Relaxed surfaces of Al3ScN4 (Cm)

Miller indices refer to the conventional cell with roughly a = 11.7 Å, b = 3.2 Å, c = 5.6 Å, beta = 118.9°. A slab's termination, or an adsorbate's site, needn't be the most stable one. Unless it was free, the lattice is the bulk crystal's, which may come from another functional.

A (010) slab (21 Al, 28 N and 7 Sc atoms), relaxed in r2SCAN:
56
Lattice="5.5962 0 0 0.0008 10.1204 0 0 0 24.5153" pbc="T T F"
Sc 3.647 7.52 7.236
N 5.489 1.804 7.31
N 5.566 6.993 7.547
N 3.8 4.444 7.607
N 3.725 9.445 7.613
Al 5.349 0.06 7.734
Al 3.948 2.643 7.68
Al 5.419 5.229 7.828
Sc 0.969 2.458 8.913
N 2.667 6.932 8.931
Al 0.928 7.62 9.017
Al 2.809 0.002 9.064
N 2.946 1.916 9.059
N 0.949 4.537 9.11
Al 2.77 5.066 9.055
N 0.943 9.581 9.076
N 5.525 1.889 10.6
Sc 3.735 7.548 10.578
Al 5.572 0.006 10.684
Al 3.783 2.56 10.664
N 3.768 4.537 10.672
Al 0.049 5.124 10.706
N 0.147 7.03 10.668
N 3.725 9.628 10.681
Al 2.842 0.056 12.258
N 2.952 1.971 12.258
Sc 0.951 2.483 12.258
N 0.96 4.564 12.258
Al 2.806 5.083 12.258
N 2.731 6.961 12.258
Al 0.984 7.627 12.258
N 0.964 9.603 12.258
Al 5.572 0.006 13.831
N 3.768 4.537 13.844
Al 0.049 5.124 13.809
N 0.147 7.03 13.847
N 3.725 9.628 13.835
N 5.525 1.889 13.916
Al 3.783 2.56 13.851
Sc 3.735 7.548 13.937
N 0.949 4.537 15.405
N 0.943 9.581 15.44
Al 2.809 0.002 15.451
N 2.946 1.916 15.456
Al 2.77 5.066 15.46
Al 0.928 7.62 15.498
Sc 0.969 2.458 15.603
N 2.667 6.932 15.584
Al 5.419 5.229 16.687
Al 5.349 0.06 16.781
Al 3.948 2.643 16.835
N 3.8 4.444 16.908
N 3.725 9.445 16.902
N 5.566 6.993 16.968
N 5.489 1.804 17.205
Sc 3.647 7.52 17.279

A (11-1) slab (12 Al, 16 N and 4 Sc atoms), relaxed in r2SCAN with the first 16 atoms held:
32
Lattice="6.0001 0 0 -2.5346 5.4389 0 0 0 24.2352" pbc="T T F"
Sc 2.958 0.007 10.231
N 0.374 1.615 10.25
Al 4.72 2.671 10.249
N 2.175 4.327 10.232
N 3.334 1.778 11.107
Al 1.706 2.712 11.157
N -0.951 4.269 11.223
Al 3.484 5.356 11.179
N 5.566 0.232 13.014
Sc 3.814 1.35 13.012
N 1.23 2.959 13.031
Al -0.424 4.014 13.03
N 4.19 3.122 13.888
Al 2.562 4.055 13.938
N 2.44 0.173 14.004
Al 0.874 1.261 13.96
Sc -0.473 4.121 7.287
N 5.539 0.283 7.615
N 1.149 3.115 7.63
Al 4.046 1.261 7.804
N 2.479 0.453 8.211
Al 0.85 1.427 8.346
N 4.192 2.988 8.406
Al 2.574 4.041 8.378
N 0.401 1.589 15.769
N 2.07 4.346 15.824
Sc 4.673 2.73 15.91
Al 0.388 5.389 15.906
Al 1.817 2.577 16.41
Al -2.445 5.338 16.438
N 3.241 1.581 16.68
N -0.946 4.48 16.786

A (10-1) slab (12 Al, 16 N and 4 Sc atoms), relaxed in r2SCAN with the first 16 atoms held:
32
Lattice="3.2051 0 0 0 10.1204 0 0 0 24.3676" pbc="T T F"
N 1.603 3.204 10.248
Al 1.603 5.078 10.349
Al 1.603 10.061 10.394
N 1.603 8.156 10.481
N 0 0.491 11.286
Sc 0 2.569 11.284
N 0 5.612 11.321
Al 0 7.575 11.32
N 0 8.264 13.046
Al 0 0.018 13.147
Al 0 5 13.192
N 0 3.096 13.279
N 1.603 0.552 14.119
Al 1.603 2.514 14.118
N 1.603 5.55 14.084
Sc 1.603 7.629 14.082
N 0 8.463 7.456
N 0 2.971 7.659
Al 0 0.055 7.867
Al 0 4.73 7.91
Sc 1.603 7.681 8.327
N 1.603 5.513 8.444
Al 1.603 2.51 8.461
N 1.603 0.619 8.603
N 1.603 3.181 15.894
Al 1.603 5.069 15.932
Al 1.603 0.078 16.043
N 1.603 8.242 16.198
N 0 5.651 16.716
Al 0 7.449 16.691
N 0 0.679 16.754
Sc 0 2.609 16.967

A (31-3) slab (21 Al, 28 N and 7 Sc atoms), relaxed in r2SCAN with the first 24 atoms held:
56
Lattice="7.5197 0 0 0.7098 7.4864 0 0 0 24.7747" pbc="T T F"
N 5.392 2.396 10.674
Sc 4.409 0.644 10.764
N 2.348 2.882 10.796
Al 4.094 3.748 10.761
Al 1.028 4.335 10.795
N 6.517 6.592 10.766
Al 0.724 7.419 10.8
N 1.973 5.981 10.876
N 7.441 4.26 12.287
N 0.337 0.969 12.378
Al 2.064 1.797 12.412
Sc 6.458 2.508 12.376
N 4.397 4.746 12.408
Al 6.143 5.612 12.374
Al 3.077 6.199 12.407
N 3.313 0.358 12.488
N 1.971 6.124 13.899
Al 4.416 0.576 14.019
N 2.386 2.833 13.99
Al 4.113 3.66 14.025
Sc 0.988 4.372 13.988
N 6.446 6.61 14.02
Al 8.192 7.476 13.986
N 5.362 2.222 14.1
Sc 0.911 4.362 7.352
N 1.814 6.129 7.397
N 5.465 2.295 7.614
N 2.369 3.06 7.695
N 6.412 6.685 7.723
Al 4.671 0.665 7.799
Al 8.093 7.329 7.832
Al 4.105 3.462 7.892
N 3.302 0.55 8.999
Sc 3.016 6.225 9.011
Al 2.01 1.927 9.129
N 0.29 1.043 9.211
Al 6.528 2.51 9.161
N 7.477 4.136 9.213
N 4.482 4.732 9.18
Al 6.193 5.541 9.202
N 3.353 0.523 15.59
N 0.273 1.011 15.607
Al 2.025 1.843 15.591
N 4.433 4.704 15.569
Al 6.449 2.422 15.711
Al 6.123 5.552 15.652
Sc 3.038 6.265 15.657
N 7.368 4.091 15.753
Al 4.069 3.481 16.894
Al 8.039 7.234 16.93
Al 1.17 4.319 17.03
N 2.348 2.943 17.085
N 6.346 6.697 17.086
N 5.386 2.314 17.222
N 1.791 6.002 17.268
Sc 4.328 0.649 17.41
